Relaxed structures: amorphous Al50Zr50 oxide

A learned potential made each cell by melting and quenching, and DFT then relaxed it at 0 K.

A cell of the glass, with its volume free (Al18O63Zr18), relaxed in r2SCAN+rVV10:
99
Lattice="10.5204 0 0 0 10.5204 0 0 0 10.5204" pbc="T T T"
O 1.945 9.251 0.037
O 8.441 9.806 0.035
Zr 2.089 0.816 0.278
O 3.844 2.405 0.337
O 10.332 7.693 0.361
Zr 5.545 4.443 0.574
O 7.554 4.497 0.814
Zr 2.324 4.364 0.923
Al 1.477 7.687 1.05
O 6.376 0.801 1.079
O 8.796 2.024 1.061
O 5.892 6.54 1.088
O 0.392 0.19 1.398
O 1.383 2.648 1.398
Al 4.241 8.904 1.584
Al 10.392 1.796 1.739
O 1.26 5.839 1.655
Zr 9.477 9.179 1.737
O 3.588 0.042 1.77
Zr 4.951 1.542 2.005
O 3.033 7.712 2
O 3.902 4.666 2.147
O 5.915 3.38 2.417
Zr 8.095 3.291 2.541
O 9.405 4.721 2.468
Al 6.66 7.245 2.519
O 8.433 7.458 2.528
O 0.647 8.114 2.687
O 5.555 8.689 2.821
Zr 10.151 6.284 3.231
O 9.949 2.231 3.32
O 8.725 10.089 3.31
Al 2.424 7.581 3.701
O 5.386 1.052 3.907
O 6.457 6.122 3.912
Zr 4.654 4.772 4.077
O 7.662 2.857 4.416
O 2.961 9.112 4.415
O 3.748 6.555 4.52
Zr 4.932 9.733 4.716
O 2.852 4.031 4.808
O 0.136 4.452 4.843
O 1.241 6.719 4.796
Al 9.12 9.98 4.981
Zr 0.086 2.406 5.132
O 9.132 6.416 5.082
O 1.701 1.231 5.185
Al 6.458 1.879 5.216
O 0.311 9.442 5.189
O 5.128 3.128 5.412
Al 2.026 10.028 5.634
Zr 7.142 6.836 5.731
Al 1.616 5.067 5.818
O 5.432 8.107 5.835
O 6.5 0.113 5.861
O 9.301 0.967 5.876
O 8.471 8.591 5.902
O 3.743 0.286 6.131
Zr 3.271 2.39 6.129
Al 9.429 4.935 6.15
O 5.423 5.564 6.336
Al 4.163 6.82 6.335
Zr 10.473 7.8 6.322
O 9.571 3.248 6.8
O 1.54 3.306 6.839
O 7.802 5.218 6.816
O 7.023 2.349 6.939
O 2.842 5.738 6.959
O 0.245 5.762 7.065
O 1.862 8.901 7.087
Al 8.636 1.739 7.336
Al 6.634 10.152 7.547
Zr 6.088 3.977 7.58
O 4.238 2.878 7.871
O 4.198 7.391 8.128
O 8.27 0.092 8.158
O 6.799 8.506 8.2
O 9.809 8.022 8.262
Zr 0.267 3.418 8.605
Al 2.87 5.778 8.729
O 5.861 0.529 8.833
Zr 2.952 8.961 8.858
O 8.882 2.456 8.973
O 3.285 0.449 9.123
O 6.536 5.311 9.135
Al 8.407 8.766 9.089
Al 4.617 1.754 9.233
O 0.934 1.771 9.414
O 1.833 4.457 9.439
Al 0.036 6.821 9.363
O 1.822 7.059 9.391
O 9.756 5.219 9.486
Zr 5.771 7.269 9.606
O 6.061 2.895 9.656
Zr 7.637 1.186 10.024
O 4.067 5.423 9.999
Al 8.13 5.505 10.045
O 7.873 7.254 10
O 4.592 8.693 10.386

A cell of the glass, with its volume free (Al18O63Zr18), relaxed in r2SCAN+rVV10:
99
Lattice="10.4393 0 0 0 10.4393 0 0 0 10.4393" pbc="T T T"
O 1.562 2.603 0.017
Zr 7.193 1.928 0.265
Al 6.306 4.918 0.305
Zr 4.157 10.062 0.414
Al 10.289 2.967 0.518
O 2.973 6.944 0.471
O 5.739 3.297 0.714
Zr 9.172 5.539 0.696
Zr 3.493 2.691 0.807
Zr 0.448 10.388 1.029
O 8.459 3.423 1.298
O 7.214 6.036 1.335
O 0.396 4.506 1.374
O 2.341 0.672 1.615
O 1.049 8.504 1.64
O 10.078 1.606 1.758
O 4.676 1.157 1.91
O 3.163 4.091 2.005
Al 3.499 7.238 2.123
O 3.9 9.007 2.233
O 9.294 9.494 2.242
O 7.46 1.122 2.357
O 9.779 6.447 2.54
O 4.919 6.314 2.688
Al 8.765 2.431 2.799
Al 10.221 8.097 2.813
Al 6.65 6.524 2.898
Al 3.15 0.049 3.08
Zr 0.915 4.992 3.229
O 2.453 6.329 3.211
Al 7.952 10.017 3.297
Al 3.812 4.865 3.543
O 7.24 8.141 3.534
O 10.095 3.353 3.562
O 5.26 3.659 3.643
Zr 5.743 1.757 3.686
O 7.501 5.476 4.04
O 2.025 9.607 4.2
O 3.665 1.284 4.289
O 7.742 2.741 4.307
O 2.337 3.919 4.41
O 6.453 10.324 4.455
O 8.975 0.385 4.59
O 10.068 8.236 4.584
O 10.323 5.47 5.061
Al 6.3 8.577 5.089
Al 2.525 2.357 5.209
O 4.421 5.32 5.156
Zr 8.549 6.828 5.247
O 0.856 1.73 5.312
O 4.554 8.501 5.279
Zr 6.255 4.338 5.421
Zr 0.315 10.208 5.362
Zr 9.652 3.282 5.47
Al 2.877 8.846 5.579
O 6.384 6.833 5.77
O 5.928 2.169 5.885
O 2.512 7.149 5.912
Al 4.468 6.818 5.98
O 7.726 8.882 6.143
Zr 7.507 0.513 6.35
O 8.102 4.407 6.461
Zr 1.011 6.131 6.827
O 2.336 9.922 6.801
O 3.023 2.474 6.92
O 8.956 1.888 7.029
O 0.268 3.983 7.124
O 9.337 6.733 7.099
O 10.009 9.824 7.126
O 5.306 4.209 7.357
O 5.739 0.183 7.478
O 4.495 6.75 7.707
Zr 4.947 2.192 7.771
O 2.367 5.217 8.063
O 0.93 7.651 8.162
O 0.964 1.29 8.33
Zr 8.577 3.681 8.333
Al 2.322 0.158 8.4
Al 4.157 5.1 8.436
Zr 9.131 8.319 8.375
O 8.038 10.304 8.389
Al 9.695 0.708 8.456
Zr 1.697 3.255 8.494
O 6.809 2.461 8.763
O 7.115 7.992 8.857
Al 6.409 9.722 8.895
Al 5.522 7.257 9.004
O 3.738 0.989 9.238
O 3.726 3.52 9.288
O 10.164 4.221 9.536
O 4.871 8.787 9.499
O 7.686 4.91 9.619
O 9.159 1.95 9.733
O 10.088 9.765 9.731
O 5.13 5.776 9.839
O 2.222 9.581 9.894
O 9.762 7.14 10.109
Zr 1.406 7.71 10.108
O 6.209 0.179 10.435

A cell of the glass, with its volume free (Al18O63Zr18), relaxed in r2SCAN+rVV10:
99
Lattice="10.5503 0 0 0 10.5503 0 0 0 10.5503" pbc="T T T"
Zr 4.045 10.347 0.278
O 10.478 7.068 0.452
O 3.091 7.979 0.462
Al 1.699 6.785 0.603
Al 9.457 8.641 0.56
Zr 10.547 3.495 0.85
O 0.843 1.604 0.917
O 4.061 1.866 0.914
O 1.849 4.882 0.855
O 9.056 4.783 1.308
O 8.734 2.204 1.529
O 5.23 9.209 1.505
O 6.246 3.317 1.56
O 7.77 10.397 1.603
O 8.182 7.85 1.662
O 0.206 9.158 1.808
Al 0.966 0.208 1.975
O 2.704 10.309 2.112
Al 7.891 3.689 2.244
Al 8.812 6.311 2.255
Zr 4.023 7.674 2.304
Al 6.885 8.937 2.276
O 1.919 7.011 2.449
Zr 4.737 2.656 2.73
O 4.202 5.618 2.802
O 0.364 3.832 2.968
O 7.527 5.306 3.009
Zr 2.106 4.926 3.056
O 5.924 7.538 3.129
Al 0.685 8.092 3.179
O 10.471 0.497 3.433
Zr 8.486 0.815 3.39
O 4.968 0.94 3.538
O 2.891 3.058 3.495
O 9.929 6.979 3.483
Al 3.571 10.465 3.628
O 8.404 2.838 3.83
O 7.169 9.702 3.918
Zr 5.957 5.707 4.145
O 3.897 8.778 4.114
O 5.582 3.658 4.41
Al 9.982 3.423 4.534
O 1.368 8.74 4.656
O 2.414 0.535 4.769
O 2.006 5.513 4.867
Al 2.313 2.273 4.984
O 7.408 6.969 5.103
O 9.529 4.923 5.199
Zr 6.107 8.615 5.291
O 8.862 0.78 5.438
O 0.629 2.391 5.369
Zr 9.346 6.776 5.59
Zr 0.367 10.544 5.619
O 5.076 6.666 5.764
Al 2.92 8.909 5.762
Al 5.333 2.893 5.979
O 9.736 8.919 6.04
O 3.555 2.617 6.154
O 4.568 9.648 6.303
O 6.297 1.506 6.382
Al 1.869 5.96 6.501
Al 8.055 1.584 6.78
O 2.91 7.384 6.908
O 0.303 6.282 7.043
O 6.95 9.137 7.05
O 1.956 9.769 7.018
O 8.594 3.146 7.177
O 5.38 4.174 7.175
O 2.656 4.77 7.529
O 8.571 7.159 7.526
O 10.325 0.475 7.591
Zr 4.576 5.907 7.577
Zr 5.622 0.039 7.882
Al 3.358 3.067 7.88
Zr 8.994 9.318 7.938
O 7.778 0.542 8.285
O 4.487 1.804 8.459
O 0.269 8.465 8.706
Zr 2.294 8.613 8.685
Al 8.603 3.647 8.807
O 1.899 2.694 8.869
O 5.74 6.74 8.865
Al 7.439 6.825 8.868
Zr 10.165 6.463 8.95
O 4.288 9.445 8.988
O 8.339 5.35 9.209
Zr 0.685 1.099 9.286
O 1.943 6.5 9.345
Al 2.081 4.615 9.44
O 3.918 4.229 9.492
O 0.246 4.577 9.521
O 7.197 2.901 9.634
O 9.635 2.416 9.712
O 8.356 8.117 9.685
O 2.086 10.32 9.915
O 5.932 0.619 10.145
Zr 5.281 2.81 10.088
O 9.593 10.269 10.146
Zr 8.014 1.044 10.461

A cell of the glass, with its volume free (Al18O63Zr18), relaxed in r2SCAN+rVV10:
99
Lattice="10.4453 0 0 0 10.4453 0 0 0 10.4453" pbc="T T T"
O 9.83 3.535 0.141
Al 6.522 9.73 0.144
O 2.542 7.573 0.191
O 5.192 0.42 0.336
O 6.161 4.836 0.318
O 9.797 1.028 0.671
Zr 6.78 6.635 0.73
O 0.313 8.782 0.726
O 7.355 2.149 0.843
O 4.114 2.765 0.998
Al 10.063 7.242 1.198
O 2.188 1.077 1.584
O 1.501 4.475 1.662
O 7.231 9.719 1.735
Al 2.397 2.909 1.754
O 8.449 7.126 1.755
Zr 9.021 2.657 1.904
Zr 2.507 6.259 1.898
Zr 0.507 10.435 1.958
Zr 5.733 1.795 2.141
O 5.902 7.274 2.467
O 9.042 4.489 2.604
O 0.562 6.738 2.619
O 4.668 0.542 3.173
O 10.189 1.532 3.241
O 3.748 5.379 3.17
Zr 7.781 8.549 3.249
O 9.775 9.21 3.179
O 5.437 3.426 3.297
O 2.898 7.758 3.306
O 7.502 2.242 3.536
O 2.535 2.905 3.555
O 1.549 10.171 3.777
Zr 9.948 5.375 4.081
Zr 4.715 7.038 4.088
Al 3.997 3.89 4.291
Zr 0.83 8.22 4.412
Al 6.722 3.88 4.529
O 9.207 7.202 4.634
O 7.355 10.051 4.562
Zr 3.408 0.281 4.665
Al 0.03 0.686 4.829
O 6.7 7.554 4.908
Al 7.441 1.322 5.117
Al 1.689 2.999 5.142
O 8.141 4.911 5.128
O 5.371 5.052 5.072
O 4.706 9.058 5.082
O 1.111 6.356 5.233
O 4.212 2.162 5.321
O 0.066 3.731 5.281
O 1.503 1.337 5.712
O 2.749 4.281 5.659
O 9.083 1.387 5.811
O 2.297 8.808 5.79
O 10.366 9.616 5.846
Al 6.409 9.127 5.907
O 6.873 2.849 5.992
Al 8.022 6.696 6.005
O 3.843 6.718 6.234
Al 2.267 5.791 6.404
O 6.643 0.448 6.672
Al 5.154 5.535 6.827
Al 3.884 8.585 6.764
O 3.641 0.104 6.887
Zr 9.13 3.688 6.867
O 8.043 8.453 6.891
O 6.742 6.164 7.142
Zr 5.02 1.925 7.158
O 9.305 5.806 7.253
Zr 1.548 9.973 7.283
O 5.532 8.567 7.409
Zr 8.633 10.297 7.384
O 4.694 4.01 7.509
O 10.402 0.599 7.942
O 0.355 3.583 8.11
O 1.984 5.804 8.152
O 2.832 8.363 8.287
O 8.624 2.296 8.402
Al 6.344 7.391 8.441
O 0.157 8.394 8.427
Al 9.523 6.961 8.617
O 3.619 2.084 8.654
O 4.855 6.229 8.701
O 6.033 2.53 8.954
Al 3.207 6.744 9.156
O 7.593 0.008 9.316
O 7.913 7.052 9.365
Zr 0.104 1.9 9.463
O 1.775 10.391 9.512
Al 7.419 1.784 9.57
Zr 4.761 4.053 9.584
Al 1.4 8.635 9.746
Zr 1.087 4.629 9.799
O 10.374 6.323 10.144
O 5.883 8.158 10.125
Zr 3.36 1.046 10.275
O 1.817 2.718 10.266
O 3.119 5.21 10.32

A cell of the glass, with its volume free (Al18O63Zr18), relaxed in r2SCAN+rVV10:
99
Lattice="10.4228 0 0 0 10.4228 0 0 0 10.4228" pbc="T T T"
O 4.344 9.52 0.016
O 0.088 0.82 0.138
Al 0.858 2.4 0.212
Al 8.687 1.098 0.423
O 2.509 2.886 0.45
Zr 1.021 7.318 0.48
Al 2.826 10.148 0.54
Zr 4.736 7.475 0.65
O 6.824 1.028 0.803
O 6.47 8.824 0.976
O 3.825 5.231 1.064
Zr 5.817 4.378 1.277
Zr 7.998 7.382 1.313
O 10.222 3.095 1.435
O 1.738 9.084 1.415
O 8.711 5.395 1.63
O 6.207 6.368 1.564
O 9.901 7.875 1.72
O 2.659 0.775 1.958
Al 3.136 2.44 2.091
O 4.843 2.575 2.06
O 1.31 6.164 2.066
O 8.848 0.939 2.272
O 3.818 7.472 2.418
Zr 6.977 10.34 2.536
O 7.021 3.637 2.651
Al 9.888 2.204 3.007
Al 1.729 10 3.057
O 5.047 10.009 3.061
O 2.281 3.486 3.245
O 7.773 8.568 3.152
Zr 3.014 5.589 3.281
Al 0.257 7.19 3.28
Al 8.25 4.869 3.364
O 4.8 4.62 3.525
Al 5.561 2.917 3.666
O 0.834 1.159 3.789
Al 4.468 8.392 3.783
O 9.264 6.435 4.022
O 0.511 8.932 3.993
O 9.007 3.374 4.063
O 6.694 1.169 4.265
O 2.973 9.293 4.309
O 6.996 5.826 4.352
O 1.505 6.506 4.443
O 4.137 1.865 4.536
Al 5.086 0.333 4.744
O 4.081 6.861 4.78
Zr 7.84 7.61 4.976
O 5.843 8.803 4.978
Al 7.785 2.341 5.243
Zr 2.285 2.576 5.15
O 6.34 3.431 5.191
Zr 5.396 5.221 5.517
O 9.411 1.579 5.614
O 3.2 4.543 5.592
Zr 0.052 10.328 5.6
Zr 2.242 7.826 5.697
O 8.602 9.344 5.951
O 1.913 0.736 6.224
O 4.676 10.341 6.434
O 0.838 3.54 6.481
O 6.356 6.975 6.551
O 0.681 8.574 6.73
Al 5.398 8.612 6.721
O 7.642 2.265 7.071
Al 2.235 4.508 7.152
O 3.792 7.938 7.219
O 3.142 2.761 7.295
O 1.681 6.299 7.25
O 8.935 7.094 7.314
Zr 9.65 2.688 7.545
O 5.946 4.605 7.496
Zr 3.474 0.937 7.696
O 10.038 0.431 7.814
Al 0.223 7.05 7.963
O 6.569 9.126 8.005
Zr 8.63 9.085 8.018
O 8.661 4.489 8.114
Zr 7.189 6.126 8.313
Al 3.532 6.726 8.501
O 3.115 4.982 8.644
O 5.335 1.27 8.676
Zr 6.584 3.073 8.66
O 0.408 3.249 9.189
O 5.232 6.722 9.189
O 0.144 8.536 9.181
Al 0.55 10.26 9.184
O 2.269 0.239 9.306
O 0.097 6.005 9.56
O 8.428 2.47 9.698
O 8.023 7.376 9.712
O 8.289 10.139 9.73
Zr 6.159 10.201 9.787
O 5.041 3.456 9.978
O 7.174 4.706 10.027
O 2.827 7.41 9.957
Al 3.469 4.154 10.112
Zr 9.269 4.441 10.268

A cell of the glass, with its volume free (Al18O63Zr18), relaxed in r2SCAN+rVV10:
99
Lattice="10.4338 0 0 0 10.4338 0 0 0 10.4338" pbc="T T T"
Al 1.358 5.789 0.061
O 5.874 6.692 0.239
O 7.06 9.683 0.156
Al 8.41 8.501 0.307
O 0.504 2.311 0.742
O 6.247 3.941 0.654
Zr 4.022 7.243 0.943
O 1.833 7.277 1.04
Zr 10.072 0.412 1.1
O 5.267 0.939 1.223
Al 7.204 5.581 1.17
O 8.15 7.153 1.475
O 3.963 9.206 1.526
O 8.538 4.232 1.574
O 1.36 4.876 1.61
O 3.982 5.289 1.628
Al 6.89 0.14 1.783
O 3.419 2.904 1.753
O 8.603 9.705 2.01
O 1.16 9.861 2.092
O 7.633 1.729 2.154
Zr 10.395 3.562 2.255
Al 1.387 8.178 2.436
Al 4.343 1.681 2.54
Al 2.786 4.325 2.616
O 6.42 5.135 2.903
O 4.75 7.347 2.979
O 0.047 1.302 3.214
O 6.193 9.7 3.244
Zr 7.219 3.285 3.359
Zr 8.509 8.013 3.372
Al 4.199 9.042 3.432
Al 1.597 0.309 3.541
O 3.364 0.535 3.463
O 0.002 7.863 3.464
O 1.456 3.54 3.665
Al 4.981 5.794 3.772
O 2.505 8.395 3.77
O 5.286 2.372 3.865
O 9.196 3.399 3.906
O 3.583 4.763 4.169
O 8.123 6.492 4.437
Al 9.42 1.784 4.58
O 1.327 6.126 4.862
O 7.735 1.397 5.004
O 1.16 10.149 5.147
O 8.473 9.225 5.155
Zr 6.556 10.033 5.236
O 4.602 9.146 5.252
Al 4.41 2.159 5.432
Zr 1.138 7.95 5.429
O 7.355 3.844 5.5
Zr 1.806 4.387 5.493
O 5.552 5.863 5.524
Al 7.309 5.582 5.614
O 2.693 2.253 5.773
O 10.273 2.045 6.076
O 5.41 0.924 6.278
O 5.081 3.318 6.545
Zr 1.517 0.888 6.764
O 10.04 7.474 6.78
Zr 6.932 2.401 6.923
O 0.215 4.658 6.929
Al 4.743 4.998 6.9
O 6.568 8.649 6.945
O 3 5.184 7.018
O 2.418 7.993 7.067
O 7.79 5.987 7.231
Zr 8.685 8.967 7.212
Zr 4.429 9.05 7.294
Al 10.143 3.084 7.488
O 7.826 0.416 7.595
O 0.15 9.911 7.687
O 4.627 7.051 7.872
O 2.87 10.394 7.893
O 8.546 3.337 8.07
Al 2.842 6.561 8.18
O 0.978 2.253 8.332
Zr 9.626 5.898 8.311
O 5.44 4.814 8.569
Zr 6.498 6.616 8.705
O 5.339 10.179 8.852
O 6.468 2.182 9.032
O 1.08 6.904 8.967
O 8.334 7.839 9.008
Zr 1.328 9.004 9.064
Al 7.049 0.475 9.244
O 3.351 8.495 9.568
O 3.435 2.291 9.739
O 0.055 4.78 9.756
O 7.915 5.382 9.755
O 3.055 5.607 9.756
Al 1.7 2.043 9.893
O 8.65 1.248 10.131
Zr 7.938 3.219 10.094
O 1.764 0.285 10.209
Zr 3.951 0.049 10.26
Zr 4.405 4.01 10.363
O 10.091 9.094 10.394
